Relaxed structures: Pca21 HfO2(100) on Cmcm Ca3VN3(100)

2 cells of HfO2(100) on 1 of Ca3VN3(100), with [001] along [001]; the film is strained by +2.9% and +0.2% in the plane and −1.0% along its normal. The learned potential PET-MAD placed the film on the substrate, for up to three pairs of terminations. DFT then relaxed up to 6 Å on each side of the interface, with the rest of the substrate held and the rest of the film rigid, and the same atoms of each slab alone.

The interface (36 Ca, 28 Hf, 36 N, 56 O and 12 V atoms), relaxed in r2SCAN+rVV10:
168
Lattice="5.0464 0 0 0 10.3174 0 0 0 57.6" pbc="T T F"
Ca 3.779 1.052 7.072
Ca 1.253 9.262 7.075
N 1.248 1.168 7.357
N 3.774 9.152 7.363
V 1.262 2.07 8.89
V 3.784 8.243 8.891
N 1.251 3.869 8.98
Ca 3.778 4.103 8.988
Ca 1.256 6.209 8.978
N 3.774 6.444 8.974
N 1.257 1.303 10.533
N 3.781 9.006 10.537
Ca 3.783 1.162 10.695
Ca 1.259 9.144 10.697
Ca 1.256 3.953 11.342
Ca 3.779 6.368 11.342
N 3.777 3.891 11.489
N 1.251 6.432 11.486
Ca 1.262 1.119 13.113
N 3.785 1.311 13.113
V 3.785 3.124 13.113
V 1.262 7.194 13.113
N 1.262 9.007 13.113
Ca 3.785 9.199 13.113
N 3.785 3.875 14.756
N 1.262 6.442 14.756
Ca 1.262 3.966 14.929
Ca 3.785 6.351 14.929
Ca 3.785 1.192 15.545
Ca 1.262 9.125 15.545
N 1.262 1.284 15.718
N 3.785 9.034 15.718
V 1.262 2.035 17.361
N 1.262 3.848 17.361
Ca 3.785 4.04 17.361
Ca 1.262 6.277 17.361
N 3.785 6.47 17.361
V 3.785 8.282 17.361
N 1.262 1.284 19.004
N 3.785 9.034 19.004
Ca 3.785 1.192 19.176
Ca 1.262 9.125 19.176
Ca 1.262 3.966 19.793
Ca 3.785 6.351 19.793
N 3.785 3.875 19.965
N 1.262 6.442 19.965
Ca 1.262 1.119 21.609
N 3.785 1.311 21.609
V 3.785 3.124 21.609
V 1.262 7.194 21.609
N 1.262 9.007 21.609
Ca 3.785 9.199 21.609
N 3.785 3.875 23.252
N 1.262 6.442 23.252
Ca 1.262 3.966 23.424
Ca 3.785 6.351 23.424
Ca 3.785 1.192 24.041
Ca 1.262 9.125 24.041
N 1.262 1.284 24.213
N 3.785 9.034 24.213
V 1.262 2.035 25.856
N 1.262 3.848 25.856
Ca 3.785 4.04 25.856
Ca 1.262 6.277 25.856
N 3.785 6.47 25.856
V 3.785 8.282 25.856
N 1.279 1.287 27.493
N 3.791 8.999 27.469
Ca 3.796 1.047 27.684
Ca 1.266 9.106 27.738
Ca 3.779 6.529 28.258
Ca 1.27 3.956 28.351
N 1.255 6.494 28.449
N 3.787 3.987 28.834
N 3.837 1.207 30
V 1.256 7.169 30.099
N 1.298 8.93 30.134
Ca 1.287 0.971 30.18
V 3.811 2.932 30.274
Ca 3.798 9.285 30.808
Ca 3.837 5.938 31.49
N 1.315 6.093 31.619
Ca 1.282 3.761 31.918
N 3.822 3.6 32.05
O 1.627 1.646 32.37
O 2.936 7.825 32.759
O 4.739 10.027 32.944
O 4.552 5.699 33.572
Hf 1.366 6.546 33.645
Hf 0.923 0.929 33.942
Hf 3.791 3.899 34.069
Hf 3.773 8.83 34.185
O 1.928 4.722 34.339
O 2.181 9.918 34.736
O 0 2.444 34.963
O 0.165 7.656 35.083
O 2.553 2.437 35.328
O 2.605 7.487 35.421
O 4.77 10.157 35.731
O 4.577 4.76 35.917
Hf 1.295 3.743 36.333
Hf 1.348 8.887 36.421
Hf 3.793 1.391 36.653
Hf 3.867 6.458 36.686
O 2.058 5.452 37.174
O 2.11 0.305 37.253
O 0.067 2.701 37.678
O 0.039 7.885 37.715
O 2.571 2.741 37.935
O 2.569 7.869 37.951
O 4.586 0.301 38.422
O 4.586 5.46 38.422
Hf 1.325 1.333 38.96
Hf 1.325 6.492 38.96
Hf 3.85 3.75 39.284
Hf 3.85 8.909 39.284
O 2.048 4.762 39.817
O 2.048 9.921 39.817
O 0.052 2.348 40.328
O 0.052 7.507 40.328
O 2.575 2.349 40.505
O 2.575 7.507 40.505
O 4.571 4.761 41.014
O 4.571 9.919 41.014
Hf 1.327 3.749 41.548
Hf 1.327 8.908 41.548
Hf 3.849 1.333 41.87
Hf 3.849 6.491 41.87
O 2.064 0.302 42.408
O 2.064 5.461 42.408
O 0.062 2.718 42.915
O 0.062 7.877 42.915
O 2.585 2.718 43.088
O 2.585 7.877 43.088
O 4.586 0.301 43.594
O 4.586 5.46 43.594
Hf 1.325 1.333 44.133
Hf 1.325 6.492 44.133
Hf 3.85 3.75 44.456
Hf 3.85 8.909 44.456
O 2.048 4.762 44.99
O 2.048 9.921 44.99
O 0.042 2.359 45.444
O 0.042 7.518 45.444
O 2.574 2.37 45.782
O 2.574 7.528 45.782
O 4.624 4.796 46.17
O 4.624 9.955 46.17
Hf 1.294 3.77 46.755
Hf 1.294 8.929 46.755
Hf 3.85 1.304 47.056
Hf 3.85 6.463 47.056
O 2.199 0.182 47.66
O 2.199 5.341 47.66
O 0.079 2.631 47.975
O 0.079 7.79 47.975
O 2.62 2.599 48.55
O 2.62 7.758 48.55
O 4.796 0.158 48.771
O 4.796 5.316 48.771
Hf 1.287 1.265 49.461
Hf 1.287 6.424 49.461
Hf 3.877 3.773 49.616
Hf 3.877 8.932 49.616
O 2.468 5.062 50.359
O 2.468 10.221 50.359
O 0.101 2.548 50.54
O 0.101 7.706 50.54

The strained slab of Pca21 HfO2(100) alone (28 Hf and 56 O atoms), relaxed in r2SCAN+rVV10:
84
Lattice="5.0464 0 0 0 10.3174 0 0 0 30.72" pbc="T T F"
O 2.615 2.515 6.537
O 2.615 7.673 6.537
O 4.973 0.002 6.738
O 4.974 5.16 6.738
Hf 1.357 1.295 7.465
Hf 1.357 6.454 7.466
Hf 3.802 3.799 7.618
Hf 3.802 8.958 7.618
O 2.254 4.895 8.31
O 2.253 10.054 8.31
O 0.077 2.451 8.527
O 0.077 7.609 8.527
O 2.575 2.411 9.096
O 2.575 7.57 9.096
O 4.684 4.849 9.428
O 4.684 10.008 9.428
Hf 1.313 3.752 10.016
Hf 1.313 8.911 10.016
Hf 3.8 1.281 10.314
Hf 3.8 6.44 10.314
O 2.073 0.268 10.901
O 2.073 5.427 10.901
O 0.034 2.675 11.29
O 0.034 7.833 11.29
O 2.544 2.702 11.623
O 2.544 7.86 11.624
O 4.557 0.282 12.073
O 4.557 5.44 12.073
Hf 1.296 1.314 12.612
Hf 1.296 6.472 12.612
Hf 3.821 3.73 12.935
Hf 3.821 8.889 12.935
O 2.019 4.743 13.469
O 2.019 9.901 13.469
O 0.023 2.328 13.979
O 0.023 7.487 13.979
O 2.546 2.329 14.156
O 2.546 7.488 14.156
O 4.542 4.741 14.666
O 4.542 9.9 14.666
Hf 1.298 3.729 15.199
Hf 1.298 8.888 15.199
Hf 3.82 1.313 15.521
Hf 3.82 6.471 15.521
O 2.035 0.282 16.06
O 2.035 5.441 16.06
O 0.033 2.699 16.567
O 0.033 7.857 16.567
O 2.556 2.699 16.74
O 2.556 7.857 16.74
O 4.557 0.282 17.246
O 4.557 5.44 17.246
Hf 1.296 1.314 17.785
Hf 1.296 6.472 17.785
Hf 3.821 3.73 18.108
Hf 3.821 8.889 18.108
O 2.019 4.743 18.642
O 2.019 9.901 18.642
O 0.013 2.34 19.096
O 0.013 7.498 19.096
O 2.545 2.35 19.434
O 2.545 7.509 19.434
O 4.595 4.776 19.822
O 4.595 9.935 19.822
Hf 1.265 3.751 20.407
Hf 1.265 8.909 20.407
Hf 3.821 1.284 20.708
Hf 3.821 6.443 20.708
O 2.17 0.163 21.311
O 2.17 5.321 21.311
O 0.05 2.612 21.626
O 0.05 7.77 21.626
O 2.591 2.579 22.202
O 2.591 7.738 22.202
O 4.767 0.138 22.423
O 4.767 5.296 22.423
Hf 1.258 1.245 23.112
Hf 1.258 6.404 23.112
Hf 3.848 3.753 23.268
Hf 3.848 8.912 23.268
O 2.439 5.043 24.01
O 2.439 10.201 24.01
O 0.072 2.528 24.192
O 0.072 7.687 24.192
